Relaxed surfaces of Y23SbFe8O48 (P1)

Miller indices refer to the conventional cell with roughly a = 7.1 Å, b = 28.4 Å, c = 5.4 Å, alpha = 90.0°, beta = 90.0°, gamma = 102.9°. A slab's termination, or an adsorbate's site, needn't be the most stable one. Unless it was free, the lattice is the bulk crystal's, which may come from another functional.

A (010) slab (8 Fe, 48 O, 1 Sb and 23 Y atoms, net moment 30 μB), relaxed in r2SCAN with the first 55 atoms held:
80
Lattice="5.4274 0 0 -0.0281 7.1138 0 0 0 42.4292" pbc="T T F"
O 3.582 3.84 11.93
O 0.856 3.598 12.169
Y 5.044 5.451 12.308
O 0.655 0.353 12.89
Fe 2.522 0.154 13.002
O 3.492 1.638 13.637
Y 2.344 3.608 13.788
O 3.342 5.936 14.058
O 0.626 5.251 14.655
Y 5.062 0.454 14.988
O 0.769 2.424 15.105
Fe 5.215 3.915 15.71
O 3.352 3.725 15.867
Y 2.319 5.745 16.45
O 3.575 0.497 16.601
O 0.865 0.209 16.834
Y 2.088 2.132 17.128
O 0.77 4.166 17.291
O 3.476 5.429 18.368
Y 4.805 0.355 18.545
O 3.572 2.274 18.823
O 0.856 1.991 19.047
Y 5.048 3.856 19.233
O 0.631 5.889 19.784
Fe 2.49 5.68 19.955
O 3.492 0.063 20.545
Y 2.337 2.022 20.68
O 3.344 4.353 21.005
O 0.629 3.659 21.537
Y 5.039 5.993 21.89
O 0.773 0.842 22.005
Fe 5.217 2.332 22.608
O 3.356 2.135 22.765
Y 2.333 4.161 23.348
O 3.557 6.033 23.506
O 0.846 5.739 23.729
Y 2.097 0.551 24.027
O 0.776 2.586 24.185
O 3.487 3.848 25.266
Y 4.788 5.888 25.443
O 3.582 0.693 25.722
O 0.867 0.411 25.946
Y 5.057 2.273 26.129
O 0.642 4.304 26.679
Fe 2.502 4.098 26.854
O 3.474 5.597 27.445
Y 2.348 0.448 27.581
O 3.357 2.769 27.9
O 0.644 2.077 28.45
Y 5.052 4.409 28.777
O 0.76 6.375 28.897
Fe 5.233 0.745 29.517
O 3.368 0.556 29.672
Y 2.341 2.57 30.275
O 3.575 4.439 30.406
O 0.545 0.008 8.086
Sb 5.187 2.055 8.2
O 0.603 3.925 8.377
Fe 5.213 5.551 8.774
O 3.4 5.389 9.079
O 3.653 2.062 9.546
Y 2.306 0.119 9.55
O 0.876 1.868 9.926
Y 2.116 3.818 10.174
O 0.829 5.743 10.438
O 3.502 7.081 11.452
Y 4.824 1.965 11.67
O 0.858 4.178 30.668
Y 2.09 6.062 30.885
O 0.811 0.96 31.073
O 3.536 2.319 32.186
Y 4.832 4.256 32.412
O 3.604 6.196 32.51
Y 5.023 0.816 32.962
O 0.833 6.008 33.064
O 0.772 2.632 33.528
Fe 2.583 2.487 33.89
Y 2.522 6.01 34.321
O 3.428 4.087 34.364
O 3.337 0.901 34.616
